Relaxed point defects in ZnAl3SiIr5 (C2/m)

Each is one defect in a periodic cell, named by the atoms that it adds and removes. Nearby atoms may have rearranged, and its site needn't be the most stable one. Unless it was free, the lattice is the bulk crystal's, which may come from another functional.

One interstitial H atom (Al6HIr10Si2Zn2), relaxed in r2SCAN with the lattice free:
21
Lattice="-1.7988 5.8912 10.6373 6.0831 -8.8368 -10.5003 -1.7988 11.7824 10.6373" pbc="T T T"
Al 4.198 -2.942 -4.168
Ir 4.377 -1.53 -1.963
Ir 2.154 -1.477 0.01
Ir 2.167 1.468 0.093
Ir -0.056 1.416 2.066
Zn 2.125 -0.041 2.158
Si 2.138 2.961 2.154
Ir 2.161 1.517 4.157
Al 0.051 2.91 4.244
Ir 2.208 4.384 4.309
H -0.881 4.454 5.301
Ir 0.314 7.329 6.431
Al 2.471 5.856 6.496
Ir 0.361 4.463 6.582
Si 0.384 5.907 8.585
Ir 2.499 7.307 8.647
Zn 0.397 8.796 8.582
Al -1.78 8.805 10.62
Al -1.78 11.748 10.62
Ir -1.775 10.252 12.73
Al -1.675 11.786 14.908
